Relaxed structures from a DFT study of Co on Ge's site at the 30° Shockley partial in Ge (Fd-3m)

They can include metastable forms and reference structures, such as a clean host or a free molecule. Learned potentials proposed many of the starting structures, and made any amorphous part.

The defect in the dipole's cell (CoGe575, charge -2, net moment 1.1 μB), relaxed in r2SCAN:
576
Lattice="21.4749 -19.7064 0.976 20.3655 19.7064 -0.8394 0 0 16.0607" pbc="T T T"
Ge 12.514 9.423 -0.338
Ge 28.778 10.248 -0.275
Ge 17.226 6.145 -0.159
Ge 26.503 6.959 -0.185
Ge 26.477 9.409 -0.195
Ge 14.853 10.239 -0.213
Ge 14.878 12.709 -0.193
Ge 17.281 3.686 -0.088
Ge 24.253 3.685 -0.077
Ge 24.195 6.139 -0.133
Ge 19.548 6.961 -0.13
Ge 19.526 9.42 -0.146
Ge 21.847 10.237 -0.142
Ge 21.851 12.696 -0.114
Ge 17.213 13.533 -0.128
Ge 24.167 13.515 -0.141
Ge 17.266 15.999 -0.056
Ge 24.201 15.973 -0.074
Ge 21.949 2.861 -0.049
Ge 19.607 16.823 -0.023
Ge 19.748 -0.417 0.089
Ge 15.199 0.404 0.078
Ge 22.047 0.405 0.065
Ge 12.934 -0.432 0.161
Ge 12.97 -2.903 0.292
Ge 26.893 -2.861 0.263
Ge 29.328 -6.95 0.42
Ge 10.75 -6.306 0.464
Ge 31.661 -6.09 0.525
Ge 10.741 -3.899 0.462
Ge 31.668 -3.595 0.461
Ge 8.412 -7.027 0.587
Ge 6.138 -2.896 0.704
Ge 34.031 -2.822 0.878
Ge 6.196 -0.411 0.877
Ge 3.939 0.428 0.972
Ge 41.262 -0.409 1.099
Ge 38.974 0.444 1.144
Ge 4.221 2.887 1.19
Ge 34.255 -0.368 1.311
Ge 6.592 3.686 1.272
Ge 34.638 3.707 1.392
Ge 6.644 6.153 1.362
Ge 34.589 6.15 1.563
Ge 8.994 6.94 1.577
Ge 11.345 10.272 1.641
Ge 32.314 3.021 1.75
Ge 13.712 6.135 1.749
Ge 29.973 7 1.674
Ge 29.951 9.44 1.699
Ge 9.597 -0.654 1.798
Ge 11.435 2.808 1.755
Ge 13.755 3.669 1.839
Ge 27.678 6.152 1.809
Ge 16.041 6.96 1.832
Ge 16.03 9.425 1.808
Ge 25.317 10.226 1.822
Ge 25.314 12.676 1.846
Ge 18.463 2.862 1.943
Ge 25.428 2.867 1.93
Ge 20.775 3.681 1.947
Ge 27.724 3.697 1.863
Ge 20.716 6.138 1.886
Ge 23.03 6.956 1.875
Ge 23.005 9.411 1.861
Ge 18.358 10.244 1.856
Ge 18.37 12.709 1.882
Ge 20.698 13.524 1.902
Ge 30.099 -0.385 2.019
Ge 25.557 0.41 2.017
Ge 20.744 15.985 1.974
Ge 23.069 16.811 1.957
Ge 18.689 -16.787 2.131
Ge 21.038 -15.984 2.146
Ge 16.287 -0.42 2.138
Ge 23.257 -0.416 2.061
Ge 11.747 0.382 2.142
Ge 18.588 0.408 2.095
Ge 21.133 -13.526 2.239
Ge 21.069 -3.69 2.208
Ge 16.421 -2.877 2.227
Ge 23.381 -2.871 2.211
Ge 16.516 -12.694 2.295
Ge 23.459 -12.709 2.258
Ge 16.525 -10.246 2.334
Ge 23.479 -10.247 2.29
Ge 18.834 -9.42 2.289
Ge 25.808 -9.433 2.339
Ge 18.813 -6.966 2.279
Ge 25.8 -6.968 2.319
Ge 14.174 -6.168 2.35
Ge 21.126 -6.146 2.266
Ge 14.129 -3.714 2.296
Ge 28.088 -3.677 2.315
Ge 28.127 -6.144 2.4
Ge 9.581 -3.011 2.436
Ge 30.405 -2.814 2.394
Ge 32.247 0.653 2.359
Ge 30.492 -10.28 2.506
Ge 11.904 -9.47 2.458
Ge 11.885 -7.029 2.482
Ge 32.843 -6.948 2.568
Ge 7.257 -6.22 2.614
Ge 7.276 -3.78 2.657
Ge 35.191 -6.157 2.78
Ge 7.571 0.374 2.8
Ge 35.235 -3.689 2.863
Ge 37.6 -2.879 2.942
Ge 2.817 -0.422 2.972
Ge 0.529 0.42 3.026
Ge 37.876 -0.416 3.155
Ge 35.617 0.421 3.256
Ge 7.795 2.824 3.259
Ge 35.666 2.907 3.44
Ge 10.174 6.078 3.62
Ge 33.439 7.009 3.569
Ge 10.167 3.582 3.688
Ge 31.105 3.88 3.702
Ge 31.102 6.287 3.702
Ge 12.509 6.938 3.728
Ge 12.515 9.423 3.678
Ge 28.794 10.232 3.737
Ge 26.513 6.965 3.825
Ge 26.482 9.417 3.819
Ge 14.852 10.243 3.804
Ge 14.872 12.717 3.827
Ge 14.952 2.854 3.891
Ge 28.876 2.892 3.873
Ge 17.276 3.678 3.93
Ge 24.26 3.683 3.936
Ge 17.22 6.139 3.857
Ge 24.205 6.14 3.88
Ge 19.543 6.959 3.885
Ge 19.526 9.42 3.866
Ge 21.847 10.238 3.872
Ge 21.858 12.698 3.897
Ge 17.211 13.527 3.896
Ge 24.178 13.515 3.871
Ge 24.222 15.975 3.934
Ge 28.907 0.421 3.998
Ge 21.956 2.863 3.964
Ge 17.262 15.991 3.976
Ge 19.6 16.814 4
Ge 22.189 -16.814 4.146
Ge 19.797 -0.413 4.091
Ge 26.642 -0.413 4.079
Ge 15.074 0.401 4.127
Ge 22.096 0.408 4.067
Ge 17.613 -15.986 4.207
Ge 24.537 -15.989 4.178
Ge 17.594 -3.695 4.234
Ge 24.561 -3.695 4.242
Ge 19.897 -2.869 4.205
Ge 12.766 -0.458 4.24
Ge 17.663 -13.528 4.283
Ge 24.615 -13.528 4.267
Ge 19.978 -12.705 4.258
Ge 26.955 -12.717 4.336
Ge 19.991 -10.246 4.292
Ge 15.368 -9.423 4.35
Ge 22.31 -9.428 4.295
Ge 15.346 -6.974 4.345
Ge 22.292 -6.969 4.282
Ge 24.614 -6.154 4.31
Ge 17.651 -6.149 4.288
Ge 12.971 -2.905 4.314
Ge 26.874 -2.863 4.282
Ge 13.07 -10.268 4.439
Ge 26.984 -10.247 4.36
Ge 29.335 -6.948 4.434
Ge 29.323 -9.432 4.485
Ge 10.702 -6.177 4.487
Ge 31.672 -6.09 4.536
Ge 10.683 -3.714 4.494
Ge 31.688 -3.597 4.467
Ge 8.408 -7.026 4.603
Ge 6.182 -2.927 4.709
Ge 6.393 -0.46 4.822
Ge 34.076 -2.851 4.874
Ge 4.089 0.407 4.935
Ge 32.311 0.639 4.925
Ge 34.452 -0.418 5.244
Ge 41.216 -0.42 5.164
Ge 38.928 0.419 5.232
Ge 4.242 2.877 5.189
Ge 6.605 3.676 5.264
Ge 6.655 6.147 5.366
Ge 34.586 3.775 5.483
Ge 32.293 2.989 5.612
Ge 34.59 6.211 5.557
Ge 9 6.938 5.587
Ge 29.959 7.016 5.745
Ge 29.946 9.452 5.744
Ge 11.345 10.272 5.656
Ge 11.403 2.79 5.785
Ge 13.701 6.123 5.769
Ge 27.666 6.157 5.833
Ge 16.034 6.95 5.847
Ge 16.028 9.416 5.82
Ge 25.317 10.223 5.839
Ge 30.267 -0.366 5.924
Ge 13.736 3.651 5.859
Ge 27.708 3.704 5.876
Ge 20.719 6.14 5.899
Ge 23.034 6.955 5.887
Ge 23.004 9.41 5.875
Ge 18.358 10.236 5.871
Ge 18.378 12.698 5.896
Ge 25.308 12.672 5.868
Ge 20.705 13.519 5.915
Ge 18.469 2.864 5.956
Ge 25.417 2.868 5.956
Ge 20.781 3.683 5.961
Ge 20.758 15.979 5.985
Ge 23.084 16.809 5.964
Ge 16.325 -0.421 6.104
Ge 23.226 -0.418 6.11
Ge 18.616 0.409 6.077
Ge 25.516 0.412 6.084
Ge 18.742 -16.814 6.197
Ge 21.068 -15.985 6.181
Ge 21.065 -3.691 6.226
Ge 16.426 -2.877 6.234
Ge 23.375 -2.873 6.229
Ge 21.128 -13.526 6.258
Ge 16.531 -12.687 6.31
Ge 23.454 -12.705 6.275
Ge 16.525 -10.238 6.346
Ge 23.479 -10.243 6.306
Ge 18.836 -9.42 6.306
Ge 18.811 -6.966 6.298
Ge 25.806 -6.961 6.332
Ge 21.123 -6.148 6.284
Ge 14.135 -3.716 6.318
Ge 28.104 -3.661 6.323
Ge 11.574 0.357 6.266
Ge 25.81 -9.427 6.356
Ge 11.887 -7.029 6.449
Ge 14.179 -6.169 6.358
Ge 28.138 -6.133 6.41
Ge 30.436 -2.801 6.395
Ge 30.493 -10.282 6.52
Ge 11.899 -9.465 6.45
Ge 32.837 -6.948 6.589
Ge 7.249 -6.227 6.636
Ge 9.548 -3.003 6.587
Ge 7.252 -3.79 6.705
Ge 35.183 -6.156 6.807
Ge 35.223 -3.685 6.901
Ge 2.892 -0.423 6.93
Ge 7.385 0.41 6.925
Ge 37.583 -2.882 6.974
Ge 0.605 0.417 7.001
Ge 37.739 -0.413 7.232
Ge 9.525 -0.649 7.26
Ge 7.758 2.845 7.291
Ge 35.437 0.448 7.351
Ge 35.655 2.913 7.471
Ge 10.166 6.082 7.64
Ge 33.438 7.01 7.591
Ge 10.148 3.588 7.71
Ge 31.161 3.7 7.701
Ge 31.144 6.162 7.704
Ge 12.504 6.938 7.744
Ge 12.515 9.421 7.692
Ge 26.502 6.96 7.848
Ge 26.476 9.41 7.838
Ge 14.855 10.235 7.816
Ge 28.777 10.249 7.759
Ge 14.881 12.704 7.836
Ge 14.966 2.853 7.902
Ge 28.874 2.894 7.88
Ge 17.282 3.686 7.942
Ge 17.226 6.145 7.871
Ge 24.195 6.14 7.9
Ge 19.548 6.961 7.9
Ge 19.526 9.421 7.884
Ge 21.847 10.236 7.889
Ge 21.851 12.695 7.918
Ge 17.219 13.521 7.905
Ge 24.168 13.514 7.89
Ge 29.076 0.445 7.95
Ge 21.95 2.862 7.985
Ge 24.255 3.686 7.959
Ge 17.279 15.982 7.985
Ge 24.202 15.971 7.957
Ge 19.618 16.812 8.009
Ge 19.748 -0.416 8.12
Ge 26.768 -0.41 8.06
Ge 15.199 0.404 8.108
Ge 22.047 0.406 8.096
Ge 22.231 -16.817 8.163
Ge 17.613 -15.986 8.233
Ge 24.567 -15.991 8.186
Ge 19.889 -2.871 8.222
Ge 12.933 -0.431 8.192
Ge 17.658 -13.526 8.307
Ge 24.623 -13.529 8.275
Ge 19.977 -12.706 8.277
Ge 26.963 -12.725 8.344
Ge 19.992 -10.247 8.308
Ge 22.312 -9.427 8.311
Ge 22.298 -6.967 8.296
Ge 17.64 -6.149 8.305
Ge 24.62 -6.149 8.323
Ge 17.586 -3.693 8.251
Ge 24.568 -3.688 8.254
Ge 12.969 -2.902 8.323
Ge 26.89 -2.864 8.292
Ge 26.986 -10.252 8.373
Ge 15.363 -9.431 8.367
Ge 15.334 -6.98 8.363
Ge 13.053 -10.25 8.455
Ge 29.323 -9.433 8.499
Ge 29.329 -6.949 8.45
Ge 10.749 -6.307 8.498
Ge 10.74 -3.899 8.495
Ge 31.669 -3.594 8.49
Ge 8.412 -7.026 8.62
Ge 31.663 -6.089 8.556
Ge 6.139 -2.898 8.735
Ge 34.04 -2.835 8.909
Ge 6.196 -0.412 8.907
Ge 3.939 0.426 9.004
Ge 41.288 -0.422 9.137
Ge 39.004 0.418 9.197
Ge 4.228 2.885 9.22
Ge 6.596 3.685 9.3
Ge 34.266 -0.388 9.376
Ge 6.646 6.152 9.392
Ge 34.571 3.761 9.521
Ge 34.589 6.199 9.579
Ge 8.995 6.939 9.606
Ge 29.973 7.002 9.717
Ge 29.951 9.442 9.736
Ge 11.346 10.269 9.67
Ge 9.596 -0.654 9.828
Ge 11.434 2.808 9.785
Ge 32.267 3 9.756
Ge 13.712 6.135 9.779
Ge 27.678 6.153 9.844
Ge 16.03 9.424 9.839
Ge 13.754 3.669 9.869
Ge 27.733 3.699 9.906
Ge 20.716 6.139 9.918
Ge 16.041 6.959 9.862
Ge 23.03 6.956 9.908
Ge 23.004 9.411 9.894
Ge 18.358 10.242 9.889
Ge 25.317 10.227 9.855
Ge 18.372 12.705 9.919
Ge 25.314 12.677 9.878
Ge 20.699 13.522 9.936
Ge 30.095 -0.392 10.047
Ge 25.558 0.41 10.05
Ge 18.462 2.863 9.974
Ge 25.434 2.867 9.967
Ge 20.774 3.682 9.979
Ge 20.746 15.982 10.013
Ge 23.07 16.809 9.99
Ge 23.256 -0.416 10.092
Ge 18.587 0.408 10.126
Ge 18.767 -16.815 10.208
Ge 21.086 -15.987 10.187
Ge 21.069 -3.69 10.238
Ge 23.382 -2.871 10.241
Ge 16.287 -0.42 10.169
Ge 11.747 0.382 10.173
Ge 21.135 -13.528 10.272
Ge 16.53 -12.692 10.338
Ge 23.461 -12.71 10.287
Ge 23.48 -10.248 10.32
Ge 18.836 -9.421 10.32
Ge 18.813 -6.966 10.309
Ge 25.799 -6.969 10.348
Ge 21.126 -6.146 10.296
Ge 14.128 -3.713 10.327
Ge 28.086 -3.68 10.343
Ge 16.42 -2.876 10.258
Ge 16.526 -10.242 10.363
Ge 25.808 -9.434 10.369
Ge 14.173 -6.166 10.38
Ge 28.127 -6.146 10.43
Ge 30.404 -2.821 10.425
Ge 32.245 0.642 10.389
Ge 30.492 -10.281 10.536
Ge 11.905 -9.472 10.5
Ge 11.885 -7.03 10.519
Ge 9.58 -3.011 10.469
Ge 32.843 -6.952 10.599
Ge 7.256 -6.22 10.647
Ge 7.275 -3.78 10.689
Ge 35.193 -6.167 10.808
Ge 7.57 0.374 10.831
Ge 35.241 -3.703 10.894
Ge 37.608 -2.89 10.977
Ge 2.821 -0.424 11.007
Ge 0.535 0.419 11.068
Ge 37.893 -0.431 11.203
Ge 35.631 0.388 11.305
Ge 7.795 2.824 11.291
Ge 35.706 2.873 11.465
Ge 33.455 6.984 11.627
Ge 10.167 3.582 11.719
Ge 10.174 6.078 11.651
Ge 31.113 6.28 11.738
Ge 12.514 9.423 11.709
Ge 31.149 3.873 11.758
Ge 12.509 6.938 11.758
Ge 14.851 10.243 11.834
Ge 28.795 10.232 11.773
Ge 14.951 2.854 11.921
Ge 28.903 2.889 11.913
Ge 17.219 6.14 11.888
Ge 24.206 6.139 11.912
Ge 19.542 6.958 11.917
Ge 26.514 6.966 11.86
Ge 19.525 9.419 11.899
Ge 26.482 9.417 11.851
Ge 21.846 10.238 11.904
Ge 14.87 12.715 11.861
Ge 21.857 12.698 11.931
Ge 17.208 13.528 11.931
Ge 24.177 13.515 11.903
Ge 28.915 0.418 12.032
Ge 21.957 2.863 11.995
Ge 17.273 3.679 11.961
Ge 24.262 3.683 11.969
Ge 17.255 15.991 12.019
Ge 24.222 15.975 11.967
Ge 19.594 16.818 12.034
Ge 19.797 -0.413 12.121
Ge 26.647 -0.412 12.11
Ge 22.096 0.408 12.098
Ge 22.214 -16.816 12.19
Ge 17.643 -15.992 12.243
Ge 24.553 -15.99 12.212
Ge 19.897 -2.869 12.235
Ge 15.073 0.401 12.158
Ge 17.668 -13.532 12.327
Ge 24.617 -13.528 12.297
Ge 19.982 -12.705 12.291
Ge 19.993 -10.246 12.323
Ge 22.312 -9.427 12.325
Ge 22.294 -6.968 12.312
Ge 24.615 -6.153 12.34
Ge 17.651 -6.15 12.318
Ge 17.595 -3.696 12.264
Ge 24.562 -3.694 12.272
Ge 12.971 -2.905 12.346
Ge 26.877 -2.862 12.312
Ge 12.765 -0.458 12.27
Ge 26.956 -12.718 12.365
Ge 26.984 -10.248 12.39
Ge 15.37 -9.423 12.382
Ge 15.346 -6.974 12.374
Ge 13.08 -10.284 12.477
Ge 29.322 -9.436 12.515
Ge 29.332 -6.954 12.464
Ge 10.702 -6.178 12.521
Ge 10.683 -3.714 12.526
Ge 31.682 -3.611 12.496
Ge 8.409 -7.027 12.636
Ge 31.667 -6.1 12.566
Ge 6.182 -2.926 12.741
Ge 34.066 -2.872 12.893
Ge 6.393 -0.459 12.854
Ge 4.09 0.408 12.97
Ge 32.33 0.626 12.953
Ge 41.204 -0.415 13.201
Ge 4.244 2.877 13.227
Ge 34.462 -0.46 13.297
Ge 38.92 0.438 13.284
Ge 6.607 3.676 13.299
Ge 6.654 6.147 13.397
Ge 34.722 3.684 13.573
Ge 34.624 6.149 13.607
Ge 9 6.937 13.618
Ge 32.373 2.969 13.668
Ge 11.344 10.271 13.687
Ge 11.402 2.791 13.816
Ge 13.7 6.123 13.8
Ge 29.969 7.007 13.783
Ge 29.951 9.444 13.775
Ge 13.735 3.652 13.89
Ge 27.723 3.701 13.91
Ge 20.719 6.139 13.929
Ge 27.673 6.155 13.863
Ge 16.033 6.952 13.878
Ge 23.032 6.955 13.917
Ge 16.027 9.418 13.852
Ge 23.004 9.409 13.906
Ge 18.357 10.237 13.903
Ge 25.316 10.223 13.87
Ge 18.376 12.7 13.929
Ge 25.308 12.673 13.899
Ge 20.702 13.524 13.946
Ge 30.278 -0.369 13.954
Ge 18.467 2.863 13.986
Ge 25.427 2.868 13.985
Ge 20.778 3.682 13.991
Ge 20.753 15.984 14.017
Ge 23.08 16.811 13.995
Ge 16.325 -0.422 14.134
Ge 23.229 -0.417 14.14
Ge 18.615 0.409 14.107
Ge 25.52 0.412 14.115
Ge 21.066 -15.98 14.208
Ge 18.735 -16.79 14.264
Ge 21.133 -13.522 14.291
Ge 23.457 -12.701 14.304
Ge 23.481 -10.24 14.336
Ge 18.839 -9.416 14.337
Ge 18.813 -6.963 14.328
Ge 21.125 -6.145 14.315
Ge 14.135 -3.718 14.348
Ge 21.067 -3.69 14.255
Ge 16.426 -2.878 14.264
Ge 23.377 -2.871 14.26
Ge 11.575 0.357 14.296
Ge 16.539 -12.68 14.355
Ge 16.529 -10.234 14.376
Ge 25.811 -9.426 14.385
Ge 25.807 -6.959 14.363
Ge 14.18 -6.171 14.389
Ge 28.139 -6.133 14.44
Ge 28.106 -3.661 14.354
Ge 30.438 -2.805 14.425
Ge 11.906 -9.475 14.484
Ge 11.89 -7.036 14.478
Ge 30.492 -10.283 14.551
Ge 32.835 -6.95 14.62
Ge 9.547 -3.001 14.617
Ge 7.249 -6.226 14.667
Ge 7.252 -3.789 14.736
Ge 35.179 -6.154 14.837
Ge 35.213 -3.685 14.933
Ge 37.562 -2.849 15
Ge 2.886 -0.42 14.963
Ge 0.6 0.423 15.033
Ge 7.386 0.411 14.956
Ge 9.526 -0.648 15.291
Ge 37.657 -0.361 15.255
Ge 35.347 0.606 15.345
Ge 7.758 2.846 15.325
Co 35.665 2.915 15.508
Ge 33.463 6.984 15.629
Ge 10.149 3.589 15.742
Ge 31.196 3.678 15.743
Ge 10.165 6.083 15.671
Ge 31.163 6.144 15.734
Ge 12.504 6.939 15.776
Ge 14.966 2.853 15.932
Ge 28.895 2.893 15.91
Ge 29.083 0.446 15.979
Ge 26.774 -0.409 16.09
Ge 22.215 -16.81 16.196
Ge 17.46 -15.954 16.221
Ge 24.557 -15.99 16.219
Ge 17.686 -13.518 16.34
Ge 24.621 -13.528 16.306
Ge 19.989 -12.685 16.307
Ge 20.002 -10.233 16.339
Ge 22.318 -9.416 16.342
Ge 22.303 -6.959 16.327
Ge 17.64 -6.15 16.336
Ge 17.586 -3.695 16.282
Ge 24.571 -3.685 16.285
Ge 19.889 -2.871 16.252
Ge 26.961 -12.725 16.375
Ge 26.985 -10.252 16.403
Ge 15.364 -9.434 16.399
Ge 15.335 -6.983 16.393
Ge 24.624 -6.144 16.354
Ge 13.061 -10.271 16.483
Ge 29.321 -9.434 16.529
